Relaxed structures: Rb3K3OTe2

In Rb3K3OTe2, every Te atom was replaced by S or Se. Each began in the structure of Rb3K3OTe2, and the atoms and the lattice relaxed within its symmetry.

Rb3K3OTe2 (Fmm2), relaxed in LDA (VASP):
{"group": "Fmm2", "cell": {"a": 10.359, "b": 10.675, "c": 10.515}, "sites": [["K", "4a", 0, 0, 0.2348], ["K", "8c", 0, 0.2305, 0.001], ["O", "4a", 0, 0, 0.0021], ["Rb", "4a", 0, 0, 0.7582], ["Rb", "8d", 0.2464, 0, 0.0005], ["Te", "8b", 0.25, 0.25, 0.251]]}

Rb3K3OTe2 (Fmm2), relaxed in BEEF-vdW (VASP):
{"group": "Fmm2", "cell": {"a": 10.991, "b": 11.275, "c": 11.141}, "sites": [["K", "4a", 0, 0, 0.2314], ["K", "8c", 0, 0.2274, 0.0009], ["O", "4a", 0, 0, 0.0024], ["Rb", "4a", 0, 0, 0.7616], ["Rb", "8d", 0.2431, 0, 0.0003], ["Te", "8b", 0.25, 0.25, 0.251]]}

Rb3K3OTe2 (Fmm2), relaxed in HSE06 (our DFT code):
{"group": "Fmm2", "cell": {"a": 10.825, "b": 11.082, "c": 10.955}, "sites": [["K", "4a", 0, 0, 0.2304], ["K", "8c", 0, 0.2266, 0.0009], ["O", "4a", 0, 0, 0.0022], ["Rb", "4a", 0, 0, 0.7627], ["Rb", "8d", 0.2414, 0, 0.0005], ["Te", "8b", 0.25, 0.25, 0.251]]}

Rb3K3OS2 (Fmm2), unstable to distortion according to a learned potential, relaxed in PBEsol (our DFT code):
{"group": "Fmm2", "cell": {"a": 9.995, "b": 10.137, "c": 10.089}, "sites": [["K", "4a", 0, 0, 0.2422], ["K", "8c", 0, 0.2399, 0.0017], ["O", "4a", 0, 0, 0.0022], ["Rb", "4a", 0, 0, 0.7515], ["Rb", "8d", 0.2482, 0, 0.4988], ["S", "8b", 0.25, 0.25, 0.2516]]}

Rb3K3OS2 (Fmm2), unstable to distortion according to a learned potential, relaxed in BEEF-vdW (VASP):
{"group": "Fmm2", "cell": {"a": 10.354, "b": 10.496, "c": 10.454}, "sites": [["K", "4a", 0, 0, 0.2402], ["K", "8c", 0, 0.2377, 0.0015], ["O", "4a", 0, 0, 0.0024], ["Rb", "4a", 0, 0, 0.7532], ["Rb", "8d", 0.2495, 0, 0.4986], ["S", "8b", 0.25, 0.25, 0.252]]}

Rb3K3OS2 (Fmm2), unstable to distortion according to a learned potential, relaxed in r2SCAN+D3(BJ)-ATM (our DFT code):
{"group": "Fmm2", "cell": {"a": 9.948, "b": 10.136, "c": 10.074}, "sites": [["K", "4a", 0, 0, 0.2435], ["K", "8c", 0, 0.2407, 0.0023], ["O", "4a", 0, 0, 0.0026], ["Rb", "4a", 0, 0, 0.7502], ["Rb", "8d", 0.2458, 0, 0.4983], ["S", "8b", 0.25, 0.25, 0.2513]]}

Rb3K3OS2 (Fmm2), unstable to distortion according to a learned potential, relaxed in HSE06 (our DFT code):
{"group": "Fmm2", "cell": {"a": 10.146, "b": 10.306, "c": 10.247}, "sites": [["K", "4a", 0, 0, 0.2402], ["K", "8c", 0, 0.2377, 0.0014], ["O", "4a", 0, 0, 0.0021], ["Rb", "4a", 0, 0, 0.753], ["Rb", "8d", 0.2496, 0, 0.4989], ["S", "8b", 0.25, 0.25, 0.2521]]}

Rb3K3OSe2 (Fmm2), unstable to distortion according to a learned potential, relaxed in PBEsol (our DFT code):
{"group": "Fmm2", "cell": {"a": 10.222, "b": 10.415, "c": 10.332}, "sites": [["K", "4a", 0, 0, 0.2387], ["K", "8c", 0, 0.2359, 0.0012], ["O", "4a", 0, 0, 0.0021], ["Rb", "4a", 0, 0, 0.7547], ["Rb", "8d", 0.2489, 0, 0.9998], ["Se", "8b", 0.25, 0.25, 0.2513]]}

Rb3K3OSe2 (Fmm2), unstable to distortion according to a learned potential, relaxed in LDA (VASP):
{"group": "Fmm2", "cell": {"a": 9.939, "b": 10.175, "c": 10.075}, "sites": [["K", "4a", 0, 0, 0.2415], ["K", "8c", 0, 0.2383, 0.0016], ["O", "4a", 0, 0, 0.0021], ["Rb", "4a", 0, 0, 0.7518], ["Rb", "8d", 0.2475, 0, 0.4995], ["Se", "8b", 0.25, 0.25, 0.2512]]}

Rb3K3OSe2 (Fmm2), unstable to distortion according to a learned potential, relaxed in BEEF-vdW (VASP):
{"group": "Fmm2", "cell": {"a": 10.592, "b": 10.793, "c": 10.712}, "sites": [["K", "4a", 0, 0, 0.2369], ["K", "8c", 0, 0.2338, 0.0011], ["O", "4a", 0, 0, 0.0024], ["Rb", "4a", 0, 0, 0.7563], ["Rb", "8d", 0.2478, 0, 0.9996], ["Se", "8b", 0.25, 0.25, 0.2515]]}

Rb3K3OSe2 (Fmm2), unstable to distortion according to a learned potential, relaxed in r2SCAN+D3(BJ)-ATM (our DFT code):
{"group": "Fmm2", "cell": {"a": 10.17, "b": 10.422, "c": 10.317}, "sites": [["K", "4a", 0, 0, 0.2399], ["K", "8c", 0, 0.2365, 0.0018], ["O", "4a", 0, 0, 0.0024], ["Rb", "4a", 0, 0, 0.7533], ["Rb", "8d", 0.2486, 0, 0.4995], ["Se", "8b", 0.25, 0.25, 0.2509]]}

Rb3K3OSe2 (Fmm2), unstable to distortion according to a learned potential, relaxed in HSE06 (our DFT code):
{"group": "Fmm2", "cell": {"a": 10.386, "b": 10.591, "c": 10.5}, "sites": [["K", "4a", 0, 0, 0.2367], ["K", "8c", 0, 0.2336, 0.001], ["O", "4a", 0, 0, 0.0021], ["Rb", "4a", 0, 0, 0.7564], ["Rb", "8d", 0.2473, 0, 0.9999], ["Se", "8b", 0.25, 0.25, 0.2515]]}

Rb3K3OSe2 (Fmm2), held on the lattice of Rb3K3OTe2, relaxed in r2SCAN (our DFT code):
{"group": "Fmm2", "cell": {"a": 10.743, "b": 11.04, "c": 10.892}, "sites": [["K", "4a", 0, 0, 0.2319], ["K", "8c", 0, 0.2278, 0.001], ["O", "4a", 0, 0, 0.0025], ["Rb", "4a", 0, 0, 0.7609], ["Rb", "8d", 0.2434, 0, 0.0001], ["Se", "8b", 0.25, 0.25, 0.2512]]}

Rb3K3OSe2 (Fmm2), held on the lattice of Rb3K3OTe2, relaxed in PBEsol (our DFT code):
{"group": "Fmm2", "cell": {"a": 10.64, "b": 10.898, "c": 10.772}, "sites": [["K", "4a", 0, 0, 0.2327], ["K", "8c", 0, 0.2292, 0.001], ["O", "4a", 0, 0, 0.0022], ["Rb", "4a", 0, 0, 0.7606], ["Rb", "8d", 0.2433, 0, 0], ["Se", "8b", 0.25, 0.25, 0.2513]]}

Rb3K3OSe2 (Fmm2), held on the lattice of Rb3K3OTe2, relaxed in BEEF-vdW (VASP):
{"group": "Fmm2", "cell": {"a": 10.992, "b": 11.274, "c": 11.14}, "sites": [["K", "4a", 0, 0, 0.2317], ["K", "8c", 0, 0.2278, 0.001], ["O", "4a", 0, 0, 0.0025], ["Rb", "4a", 0, 0, 0.7613], ["Rb", "8d", 0.2432, 0, 0.9999], ["Se", "8b", 0.25, 0.25, 0.2514]]}

Rb3K3OSe2 (Fmm2), held on the lattice of Rb3K3OTe2, relaxed in r2SCAN+D3(BJ)-ATM (our DFT code):
{"group": "Fmm2", "cell": {"a": 10.612, "b": 10.945, "c": 10.78}, "sites": [["K", "4a", 0, 0, 0.2334], ["K", "8c", 0, 0.2292, 0.0011], ["O", "4a", 0, 0, 0.0025], ["Rb", "4a", 0, 0, 0.7594], ["Rb", "8d", 0.2453, 0, 0], ["Se", "8b", 0.25, 0.25, 0.2512]]}

Rb3K3OSe2 (Fmm2), held on the lattice of Rb3K3OTe2, relaxed in HSE06 (our DFT code):
{"group": "Fmm2", "cell": {"a": 10.825, "b": 11.082, "c": 10.955}, "sites": [["K", "4a", 0, 0, 0.2305], ["K", "8c", 0, 0.2269, 0.0005], ["O", "4a", 0, 0, 0.0022], ["Rb", "4a", 0, 0, 0.7624], ["Rb", "8d", 0.2415, 0, 0.0001], ["Se", "8b", 0.25, 0.25, 0.2518]]}
